Relaxed crystal structures

CeFeSiH (P4/nmm), relaxed in r2SCAN:
{"group": "P4/nmm", "origin": 2, "cell": {"a": 4.022, "c": 7.673}, "sites": [["Ce", "2c", 0.25, 0.25, 0.3306], ["Fe", "2a", 0.75, 0.25, 0], ["Si", "2c", 0.25, 0.25, 0.8357], ["H", "2b", 0.75, 0.25, 0.5]]}

Fe5AlSi2 (R-3m), relaxed in r2SCAN:
{"group": "R-3m", "cell": {"a": 3.916, "c": 19.348}, "sites": [["Fe", "3a", 0, 0, 0], ["Fe", "6c", 0, 0, 0.124], ["Fe", "6c", 0, 0, 0.3742], ["Si", "6c", 0, 0, 0.2491], ["Al", "3b", 0, 0, 0.5]]}

VFe3Si2 (P-3m1), relaxed in r2SCAN:
{"group": "P-3m1", "cell": {"a": 3.929, "c": 4.842}, "sites": [["Fe", "1a", 0, 0, 0], ["V", "1b", 0, 0, 0.5], ["Fe", "2d", "1/3", "2/3", 0.671], ["Si", "2d", "1/3", "2/3", 0.1735]]}

MnFe3Si2 (P-3m1), relaxed in r2SCAN:
{"group": "P-3m1", "cell": {"a": 3.968, "c": 5.178}, "sites": [["Mn", "1a", 0, 0, 0], ["Fe", "1b", 0, 0, 0.5], ["Fe", "2d", "1/3", "2/3", 0.6892], ["Si", "2d", "1/3", "2/3", 0.224]]}

ReFe3Si2 (P-3m1), relaxed in r2SCAN:
{"group": "P-3m1", "cell": {"a": 3.997, "c": 5.131}, "sites": [["Re", "1a", 0, 0, 0], ["Fe", "1b", 0, 0, 0.5], ["Fe", "2d", "1/3", "2/3", 0.6766], ["Si", "2d", "1/3", "2/3", 0.2053]]}

FePd5Si (P4/mmm), relaxed in r2SCAN:
{"group": "P4/mmm", "cell": {"a": 3.908, "c": 6.763}, "sites": [["Pd", "1a", 0, 0, 0], ["Pd", "4i", 0, 0.5, 0.2871], ["Fe", "1c", 0.5, 0.5, 0], ["Si", "1b", 0, 0, 0.5]]}

FePd5H (P3), relaxed in r2SCAN:
{"group": "P3", "cell": {"a": 4.841, "c": 4.514}, "sites": [["Fe", "1a", 0, 0, 0], ["Pd", "1b", "1/3", "2/3", 0.9888], ["Pd", "1c", "2/3", "1/3", 0.0041], ["Pd", "3d", 0.33, 0.0126, 0.5041], ["H", "1b", "1/3", "2/3", 0.381]]}

FePd5H (Cm), relaxed in r2SCAN:
{"group": "Cm", "cell": {"a": 4.843, "b": 8.271, "c": 4.506, "beta": 90.94}, "sites": [["Fe", "2a", 0, 0, 0], ["Pd", "4b", -0.01, 0.3318, 0.0071], ["Pd", "2a", 0.3083, 0, 0.5065], ["Pd", "4b", 0.8216, 0.1665, 0.5134], ["H", "2a", 0.6447, 0, 0.2992]]}

FePt5Si (P4/mmm), relaxed in r2SCAN:
{"group": "P4/mmm", "cell": {"a": 3.896, "c": 6.94}, "sites": [["Pt", "1a", 0, 0, 0], ["Pt", "4i", 0, 0.5, 0.2865], ["Fe", "1c", 0.5, 0.5, 0], ["Si", "1b", 0, 0, 0.5]]}

Mn5FeSi2 (P4/mmm), relaxed in r2SCAN:
{"group": "P4/mmm", "cell": {"a": 3.739, "c": 6.84}, "sites": [["Si", "1a", 0, 0, 0], ["Mn", "1c", 0.5, 0.5, 0], ["Mn", "4i", 0, 0.5, 0.2551], ["Fe", "1b", 0, 0, 0.5], ["Si", "1d", 0.5, 0.5, 0.5]]}
